Relaxed structures: Fm-3m SrTe(100) on C2/c Ta2O5(110)

5 cells of SrTe(100) on 3 of Ta2O5(110), with [001] along [1-10]; the film is strained by +2.7% and −3.9% in the plane and +0.4% along its normal. The learned potential PET-MAD placed the film on the substrate, for up to three pairs of terminations. DFT then relaxed up to 6 Å on each side of the interface, with the rest of the substrate held and the rest of the film rigid, and the same atoms of each slab alone.

The interface (120 O, 30 Sr, 48 Ta and 30 Te atoms), relaxed in r2SCAN+rVV10:
228
Lattice="-1.585 6.6548 0 -14.9476 -6.6548 0 0 0 50.4" pbc="T T F"
O -13.883 -0.141 6.992
O -8.372 -0.141 6.992
O -2.861 -0.141 6.992
O -12.857 -3.205 7.126
O -7.346 -3.205 7.126
O -3.42 3.45 7.126
Ta -12.804 -5.032 7.639
Ta -8.878 1.623 7.639
Ta -3.367 1.623 7.639
O -15.318 -2.729 8.046
O -9.807 -2.729 8.046
O -5.881 3.926 8.046
O -14.514 -5.247 8.146
O -10.588 1.407 8.146
O -5.077 1.407 8.146
Ta -13.658 -1.652 8.235
Ta -8.148 -1.652 8.235
Ta -4.222 5.003 8.235
O -11.61 -4.892 9.003
O -7.684 1.763 9.003
O -2.173 1.763 9.003
O -12.096 -1.028 9.083
O -6.585 -1.028 9.083
O -2.66 5.627 9.083
Ta -15.474 -3.965 9.468
Ta -9.963 -3.965 9.468
Ta -6.038 2.69 9.468
O -14.812 -0.696 9.559
O -9.301 -0.696 9.559
O -3.79 -0.696 9.559
O -13.653 -3.132 9.895
O -8.142 -3.132 9.895
O -4.216 3.523 9.895
O -10.936 -2.797 10.629
Ta -16.37 -0.648 10.603
Ta -10.859 -0.648 10.603
Ta -5.348 -0.648 10.603
O -7.01 3.858 10.629
O -1.499 3.858 10.629
O -15.063 -5.469 10.706
O -11.137 1.186 10.706
O -5.626 1.186 10.706
O -12.386 -5.09 11.626
O -8.46 1.565 11.626
O -2.949 1.565 11.626
Ta -12.751 -3.217 11.672
Ta -7.24 -3.217 11.672
O -12.643 -1.109 11.725
O -7.132 -1.109 11.725
Ta -3.314 3.437 11.672
O -3.206 5.546 11.725
O -15.412 -0.868 12.405
O -9.901 -0.868 12.405
O -4.391 -0.868 12.405
O -14.288 -3.242 12.665
O -8.778 -3.242 12.665
O -4.852 3.413 12.665
Ta -13.624 0.199 12.89
Ta -8.113 0.199 12.89
Ta -2.602 0.199 12.89
O -11.533 -3.044 13.174
O -7.607 3.611 13.174
O -2.096 3.611 13.174
O -12.095 0.906 13.643
O -6.585 0.906 13.643
O -1.074 0.906 13.643
Ta -15.515 -2.336 13.926
Ta -10.004 -2.336 13.926
Ta -6.078 4.319 13.926
O -13.266 -5.55 14.152
O -9.34 1.105 14.152
O -3.829 1.105 14.152
O -13.727 -1.27 14.412
O -8.216 -1.27 14.412
O -4.29 5.385 14.412
O -10.972 -1.017 15.06
O -5.461 -1.017 15.06
O -1.535 5.638 15.06
Ta -14.795 -5.561 15.184
O -15.155 -3.684 15.233
O -9.644 -3.684 15.233
Ta -10.869 1.094 15.184
Ta -5.358 1.094 15.184
O -5.718 2.971 15.233
O -12.399 -3.35 16.09
Ta -12.76 -1.473 16.139
Ta -7.249 -1.473 16.139
O -8.474 3.305 16.09
O -2.963 3.305 16.09
Ta -3.323 5.182 16.139
O -12.657 0.638 16.264
O -7.146 0.638 16.264
O -1.635 0.638 16.264
O -13.827 -5.764 16.912
O -9.901 0.891 16.912
O -4.391 0.891 16.912
O -14.288 -1.484 17.172
O -8.778 -1.484 17.172
O -4.852 5.171 17.172
Ta -12.039 -4.697 17.397
Ta -8.113 1.957 17.397
Ta -2.603 1.957 17.397
O -11.533 -1.285 17.681
O -6.022 -1.285 17.681
O -2.096 5.37 17.681
O -10.51 -3.99 18.15
O -6.585 2.665 18.15
O -1.074 2.665 18.15
Ta -15.515 -0.578 18.433
Ta -10.004 -0.578 18.433
Ta -4.493 -0.578 18.433
O -13.266 -3.792 18.659
O -9.34 2.863 18.659
O -3.829 2.863 18.659
O -13.727 0.489 18.919
O -8.216 0.489 18.919
O -2.705 0.489 18.919
O -14.903 -5.908 19.578
O -10.985 0.729 19.567
O -5.48 0.735 19.583
Ta -14.812 -3.785 19.651
Ta -9.28 -3.81 19.674
O -15.173 -1.912 19.739
O -9.641 -1.936 19.722
Ta -5.355 2.858 19.688
O -5.74 4.727 19.732
O -12.467 -1.617 20.582
Ta -12.767 0.218 20.647
O -11.093 -4.262 20.685
Ta -7.22 0.209 20.694
Ta -1.716 0.255 20.677
O -1.641 2.468 20.745
O -2.996 5.084 20.725
O -6.956 -1.633 20.809
O -7.171 2.433 20.796
O -13.893 -3.887 21.408
O -9.951 2.662 21.435
O -4.441 2.773 21.437
O -8.786 0.225 21.712
O -14.338 0.299 21.673
O -3.301 0.268 21.657
Ta -12.052 -3.092 21.841
Ta -8.182 3.487 22.012
Ta -2.564 3.6 21.994
O -11.566 0.508 22.147
O -6.032 0.568 22.193
O -0.547 0.641 22.213
O -10.417 -2.278 22.45
O -15.968 -2.196 22.736
O -6.673 4.372 22.818
Ta -13.889 -5.389 22.946
Ta -10.002 1.039 23.007
Ta -4.425 1.189 22.971
O -13.021 -1.782 23.197
O -12.179 -4.336 23.26
O -2.76 2.249 23.275
O -8.345 2.182 23.418
O -3.642 4.748 23.431
O -7.74 -2.07 23.595
Ta -9.479 -2.299 24.028
Ta -14.596 -1.985 24.006
O -10.826 2.416 24.095
Ta -5.305 4.505 24.077
O -14.491 -3.896 24.243
O -5.206 2.547 24.229
O -10.048 -0.383 24.332
O -4.186 -0.175 24.301
O -15.235 -0.055 24.287
Sr -8.46 3.202 25.847
Sr -13.331 -4.719 26.347
Sr -4.69 1.075 26.489
Te -10.246 -3.206 26.703
Sr -10.929 0.022 26.654
Te -7.725 0.149 26.727
Te -14.001 -1.435 26.764
Te -1.551 1.612 26.798
Sr -2.356 4.999 26.821
Te -5.559 4.397 26.851
Te -13.253 -4.428 29.926
Te -7.012 -3.033 29.965
Te -11.004 -0.232 29.995
Sr -7.785 0.312 29.982
Te -4.651 1.013 30.016
Sr -1.498 1.636 30.033
Te -2.317 4.96 30.046
Sr -10.151 -3.547 30.055
Sr -14.089 -1.09 30.094
Sr -5.506 4.321 30.146
Sr -13.31 -4.336 33.365
Te -10.162 -3.67 33.365
Sr -7.014 -3.005 33.365
Te -14.103 -1.008 33.365
Sr -10.955 -0.343 33.365
Te -7.807 0.323 33.365
Sr -4.659 0.988 33.365
Te -1.511 1.654 33.365
Te -5.451 4.316 33.365
Sr -2.303 4.981 33.365
Te -13.31 -4.336 36.719
Sr -10.162 -3.67 36.719
Te -7.014 -3.005 36.719
Sr -14.103 -1.008 36.719
Te -10.955 -0.343 36.719
Sr -7.807 0.323 36.719
Te -4.659 0.988 36.719
Sr -1.511 1.654 36.719
Sr -5.451 4.316 36.719
Te -2.303 4.981 36.719
Te -10.16 -3.666 40.03
Te -14.101 -1.004 40.03
Te -7.805 0.327 40.03
Te -1.509 1.658 40.03
Te -5.449 4.32 40.03
Sr -13.308 -4.332 40.075
Sr -7.012 -3.002 40.075
Sr -10.953 -0.34 40.075
Sr -4.657 0.991 40.075
Sr -2.301 4.984 40.075
Sr -10.161 -3.67 43.292
Sr -14.102 -1.008 43.292
Sr -7.806 0.322 43.292
Sr -1.51 1.653 43.292
Sr -5.45 4.315 43.292
Te -13.31 -4.333 43.426
Te -7.014 -3.002 43.426
Te -10.954 -0.341 43.426
Te -4.658 0.99 43.426
Te -2.303 4.983 43.426

The strained slab of Fm-3m SrTe(100) alone (30 Sr and 30 Te atoms), relaxed in r2SCAN+rVV10:
60
Lattice="-1.585 6.6548 0 -14.9476 -6.6548 0 0 0 30.24" pbc="T T F"
Te -10.168 -3.657 6.736
Te -14.109 -0.995 6.737
Te -7.813 0.335 6.736
Te -1.517 1.667 6.737
Te -5.457 4.329 6.737
Sr -13.316 -4.327 6.871
Sr -7.018 -2.997 6.871
Sr -10.96 -0.334 6.871
Sr -4.663 0.997 6.871
Sr -2.308 4.99 6.871
Te -13.316 -4.321 10.131
Sr -10.168 -3.658 10.085
Te -7.02 -2.99 10.131
Sr -14.108 -0.998 10.085
Te -10.961 -0.328 10.13
Sr -7.812 0.333 10.085
Te -4.665 1.003 10.131
Sr -1.516 1.665 10.085
Sr -5.456 4.327 10.085
Te -2.309 4.996 10.131
Sr -13.316 -4.325 13.443
Te -10.168 -3.659 13.443
Sr -7.02 -2.994 13.443
Te -14.108 -0.997 13.443
Sr -10.96 -0.332 13.443
Te -7.812 0.334 13.443
Sr -4.664 0.999 13.443
Te -1.516 1.665 13.443
Te -5.457 4.327 13.443
Sr -2.309 4.992 13.443
Te -13.316 -4.325 16.798
Sr -10.168 -3.659 16.798
Te -7.02 -2.994 16.798
Sr -14.108 -0.997 16.798
Te -10.96 -0.332 16.798
Sr -7.812 0.334 16.798
Te -4.664 0.999 16.798
Sr -1.516 1.665 16.798
Sr -5.457 4.327 16.798
Te -2.309 4.992 16.798
Te -10.166 -3.655 20.108
Te -14.106 -0.993 20.108
Te -7.81 0.338 20.108
Te -1.514 1.669 20.108
Te -5.455 4.331 20.108
Sr -13.314 -4.322 20.153
Sr -7.018 -2.99 20.153
Sr -10.959 -0.329 20.153
Sr -4.663 1.002 20.153
Sr -2.307 4.995 20.153
Sr -10.167 -3.659 23.37
Sr -14.108 -0.998 23.37
Sr -7.811 0.333 23.37
Sr -1.516 1.665 23.37
Sr -5.456 4.326 23.37
Te -13.316 -4.322 23.504
Te -7.02 -2.991 23.504
Te -10.96 -0.329 23.504
Te -4.664 1.001 23.504
Te -2.309 4.994 23.504
